Relaxed structures: β-Al1.25Ga0.75O3/β-Al0.5Ga1.5O3 on β-AlGaO3(010)

Each layer is strained to the substrate's lattice, and an alloy is one ordered cell. In a superlattice, the layers' middles were held while the interfaces relaxed.

A superlattice of the two layers (Al24Ga32O84), relaxed in r2SCAN:
140
Lattice="5.714 0 0 -2.8961 11.6772 0 0 0 20.8124" pbc="T T T"
Al 2.921 3.978 0.028
O 2.795 5.825 0.025
O 0.025 5.853 0.026
Al -0.097 7.698 0.021
Ga -1.466 10.612 0.013
O 4.238 0.042 1.5
Ga 1.333 1.88 1.493
O 1.583 3.853 1.51
O 4.079 3.926 1.519
Ga -0.027 4.795 1.52
Ga 2.847 6.884 1.518
O -1.26 7.757 1.513
O 1.237 7.829 1.506
Ga 1.482 9.802 1.493
O -1.423 11.64 1.523
Ga 4.273 1.074 3.01
O 0.14 1.975 3.009
O 2.726 2.085 3.013
Al 2.928 3.992 3.018
O 0.017 5.848 3.016
O 2.802 5.832 3.015
Al -0.11 7.686 3.016
O 0.091 9.592 3.012
O 2.675 9.702 3.007
Ga -1.457 10.6 3.022
O 4.236 0.029 4.517
Ga 1.345 1.894 4.517
O 1.587 3.864 4.517
O 4.077 3.941 4.517
Ga -0.025 4.798 4.517
Ga 2.843 6.879 4.517
O -1.259 7.737 4.517
O 1.231 7.813 4.517
Ga 1.473 9.783 4.517
O -1.418 11.648 4.517
Ga 4.276 1.071 6.023
O 0.142 1.973 6.023
O 2.731 2.088 6.023
Al 2.931 4 6.023
O 0.016 5.841 6.023
O 2.802 5.836 6.023
Al -0.114 7.677 6.023
O 0.087 9.589 6.023
O 2.676 9.704 6.023
Ga -1.458 10.606 6.023
O 4.245 0.048 7.544
Ga 1.337 1.891 7.544
O 1.584 3.858 7.531
O 4.079 3.926 7.526
Ga -0.028 4.795 7.523
Ga 2.842 6.881 7.526
O -1.259 7.739 7.526
O 1.234 7.821 7.529
Ga 1.475 9.799 7.531
O -1.412 11.656 7.514
Al 2.923 3.979 9.022
O 0.02 5.844 9.023
O 2.795 5.822 9.022
Al -0.104 7.689 9.023
O 0.091 9.609 9.029
O 2.681 9.731 9.036
Ga -1.451 10.63 9.025
Ga 4.288 1.089 9.059
O 0.178 1.953 9.091
O 2.714 2.073 9.069
O 1.488 0.02 10.505
O 1.566 3.792 10.536
O 4.077 3.926 10.508
Ga -0.02 4.777 10.509
Ga 2.846 6.883 10.513
O -1.26 7.757 10.515
O 1.24 7.837 10.519
Ga 1.48 9.825 10.54
O 4.242 0.073 10.585
Al 1.363 1.88 10.551
Al 4.295 1.083 12.029
O 0.165 1.878 12.009
O 2.747 2.025 11.996
Al 2.917 3.958 11.991
O 0.028 5.85 11.993
O 2.79 5.812 11.998
Al -0.094 7.701 12
O 0.102 9.631 12.047
Ga -1.462 10.636 11.997
O 2.656 9.757 12.066
O 1.498 0.021 13.475
O 4.244 0.067 13.476
Al 1.346 1.859 13.482
O 1.561 3.768 13.476
O 4.082 3.905 13.467
Ga -0.021 4.775 13.47
Ga 2.84 6.899 13.472
O -1.257 7.757 13.476
O 1.255 7.89 13.477
Al 1.448 9.844 13.487
Al 4.286 1.056 14.943
O 0.153 1.864 14.943
O 2.742 2.011 14.943
Al 2.915 3.94 14.943
O 2.787 5.806 14.943
O 0.035 5.861 14.943
Al -0.08 7.719 14.943
O 0.12 9.652 14.943
O 2.611 9.785 14.943
Ga -1.479 10.612 14.943
O 1.49 0.009 16.41
O 4.24 0.063 16.41
Al 1.343 1.848 16.41
O 1.559 3.764 16.41
O 4.082 3.907 16.41
Ga -0.02 4.771 16.41
Ga 2.843 6.9 16.41
O -1.259 7.776 16.41
O 1.258 7.899 16.41
Al 1.45 9.852 16.41
Al 4.288 1.062 17.863
O 0.154 1.87 17.873
O 2.745 2.017 17.882
Al 2.915 3.956 17.884
O 2.789 5.814 17.881
O 0.032 5.857 17.881
Al -0.085 7.709 17.878
O 0.115 9.643 17.873
O 2.621 9.77 17.866
Ga -1.478 10.619 17.89
O 4.235 0.015 19.283
Al 1.359 1.875 19.321
O 1.564 3.79 19.334
O 1.253 7.883 19.346
Al 1.449 9.818 19.325
O 1.488 0.025 19.363
O 4.078 3.923 19.36
Ga -0.021 4.778 19.359
Ga 2.842 6.9 19.356
O -1.256 7.757 19.353
Ga 4.28 1.065 20.789
O 0.165 1.944 20.768
O 2.714 2.066 20.791
O 0.104 9.622 20.782
O 2.644 9.751 20.762
